Relaxed structures: Sr2Pt4Si3

Films of Sr2Pt4Si3 with (100) faces were cut to different thicknesses. Each has the bulk's composition, and bare surfaces. Indices refer to the conventional cell of the ordered crystal (I-4m2). The in-plane lattice was held at the bulk's, and all atoms relaxed.

The (100) surface of Sr2Pt4Si3 (I-4m2), 4.1 Å film, relaxed in r2SCAN:
18
Lattice="4.1728 0 0 0 20.1216 0 0 0 15.0682" pbc="T T F"
Sr 2.087 8.209 5.871
Si 2.085 0.932 6.228
Pt 2.085 3.262 6.265
Pt 4.172 19.816 6.411
Pt 0.001 10.299 6.485
Sr 2.087 12.69 6.845
Si 2.085 18.638 6.783
Si 2.087 5.312 7.369
Pt 2.086 16.419 7.448
Pt 0 6.359 7.621
Si 0 15.372 7.699
Sr 4.172 2.628 8.224
Si 0.001 8.577 8.286
Pt 2.085 0.238 8.583
Pt 2.088 9.756 8.658
Si 0.001 10.994 8.84
Pt 0.001 13.323 8.805
Sr 4.172 18.269 9.198

The (100) surface of Sr2Pt4Si3 (I-4m2), 4.1 Å film, relaxed in PBEsol:
18
Lattice="4.1317 0 0 -0.0001 20.0951 0 0 0 15.0682" pbc="T T F"
Sr 2.065 8.28 5.84
Si 2.067 0.917 6.089
Pt 2.067 3.233 6.051
Pt 0.001 19.77 6.456
Pt 4.131 10.321 6.623
Si 2.067 18.527 6.769
Sr 2.065 12.713 7.048
Si 2.066 5.305 7.095
Pt 0 6.339 7.4
Pt 2.066 16.387 7.669
Sr 0.001 2.666 8.02
Si 0 15.352 7.973
Si 4.131 8.479 8.3
Pt 2.067 0.274 8.446
Pt 2.065 9.721 8.613
Si 4.131 10.964 8.98
Pt 4.131 13.281 9.017
Sr 0.001 18.327 9.229

The (100) surface of Sr2Pt4Si3 (I-4m2), 6.2 Å film, relaxed in r2SCAN:
27
Lattice="4.1728 0 0 0 20.1216 0 0 0 17.1341" pbc="T T F"
Pt 2.086 16.393 6.293
Si 2.086 1.275 6.368
Sr 2.086 7.618 6.397
Sr 2.086 12.544 6.37
Si 2.086 18.808 6.378
Pt 0 10.042 6.612
Si 0 15.233 6.632
Pt 0 20.095 6.642
Pt 2.086 3.623 6.663
Sr 0 2.594 8.566
Si 2.086 5.028 8.565
Pt 0 6.306 8.566
Si 0 8.653 8.568
Pt 2.086 10.049 8.572
Si 0 11.462 8.569
Pt 0 13.853 8.568
Sr 0 17.569 8.567
Pt 2.086 20.079 8.566
Pt 2.086 3.624 10.469
Pt 0 10.04 10.527
Si 0 15.234 10.503
Pt 0 20.096 10.49
Sr 2.086 7.612 10.738
Si 2.086 1.276 10.764
Sr 2.086 12.547 10.767
Pt 2.086 16.394 10.841
Si 2.086 18.808 10.755

The (100) surface of Sr2Pt4Si3 (I-4m2), 6.2 Å film, relaxed in PBEsol:
27
Lattice="4.1317 0 0 -0.0001 20.0951 0 0 0 17.1341" pbc="T T F"
Pt 2.066 16.376 6.299
Si 2.066 1.285 6.391
Sr 2.066 7.556 6.438
Sr 2.066 12.574 6.402
Si 2.066 18.772 6.393
Si 0 15.225 6.63
Pt 2.066 3.628 6.662
Pt 0 10.048 6.658
Pt 0 20.072 6.66
Sr 0 2.58 8.566
Si 2.066 4.994 8.566
Pt 0 6.256 8.567
Si 0 8.6 8.568
Pt 2.066 9.995 8.568
Si 0 11.486 8.568
Pt 0 13.861 8.568
Sr 0 17.545 8.567
Pt 2.066 20.058 8.567
Pt 2.066 3.629 10.471
Pt 0 10.048 10.478
Si 0 15.225 10.506
Pt 0 20.073 10.474
Si 2.066 1.286 10.742
Sr 2.066 7.554 10.697
Sr 2.066 12.574 10.734
Si 2.066 18.773 10.742
Pt 2.066 16.377 10.837

The (100) surface of Sr2Pt4Si3 (I-4m2), 8.3 Å film, relaxed in r2SCAN:
36
Lattice="4.1728 0 0 0 20.1216 0 0 0 19.2" pbc="T T F"
Sr 2.086 7.839 6.176
Si 2.086 1.149 6.387
Sr 2.086 12.597 6.362
Pt 2.086 16.312 6.387
Pt 2.086 3.482 6.548
Si 2.086 18.689 6.506
Pt 0 10.174 6.56
Si 0 15.184 6.663
Pt 0 19.974 6.736
Pt 0 6.345 8.131
Si 2.086 5.067 8.313
Si 0 8.719 8.45
Sr 0 2.636 8.455
Si 0 11.524 8.582
Pt 2.086 20.049 8.621
Pt 2.086 10.124 8.671
Pt 0 13.911 8.678
Sr 0 17.44 8.724
Pt 0 0.064 10.529
Pt 2.086 3.85 10.523
Sr 2.086 7.379 10.476
Si 2.086 1.463 10.619
Pt 0 9.988 10.58
Sr 2.086 12.697 10.746
Si 2.086 18.78 10.751
Si 0 15.128 10.888
Pt 2.086 16.406 11.069
Si 2.086 5.123 12.538
Pt 2.086 9.913 12.465
Pt 2.086 0.113 12.64
Si 0 8.628 12.695
Pt 0 13.543 12.652
Sr 0 2.536 12.839
Pt 0 6.251 12.813
Si 0 11.21 12.813
Sr 0 17.9 13.025

The (100) surface of Sr2Pt4Si3 (I-4m2), 8.3 Å film, relaxed in PBEsol:
36
Lattice="4.1317 0 0 -0.0001 20.0951 0 0 0 19.2" pbc="T T F"
Sr 2.066 7.75 6.269
Pt 2.066 16.32 6.347
Si 2.066 1.191 6.433
Sr 2.066 12.624 6.436
Si 2.066 18.681 6.51
Pt 2.066 3.519 6.587
Pt 0 10.144 6.631
Si 0 15.185 6.618
Pt 0 19.978 6.782
Pt 0 6.289 8.179
Si 2.066 5.033 8.391
Sr 0 2.635 8.483
Si 0 8.646 8.487
Pt 2.066 10.074 8.646
Si 0 11.525 8.604
Pt 0 13.909 8.636
Pt 2.066 20.038 8.648
Sr 0 17.408 8.686
Sr 2.066 7.361 10.514
Pt 0 0.026 10.554
Si 2.066 1.478 10.596
Pt 2.066 3.861 10.564
Pt 0 9.991 10.552
Sr 2.066 12.682 10.717
Si 2.066 18.693 10.713
Si 0 15.08 10.809
Pt 2.066 16.337 11.021
Pt 2.066 9.931 12.419
Pt 2.066 0.097 12.569
Si 2.066 5.138 12.583
Pt 0 13.567 12.614
Si 0 8.634 12.69
Sr 0 2.577 12.764
Si 0 11.239 12.767
Pt 0 6.273 12.853
Sr 0 17.797 12.931
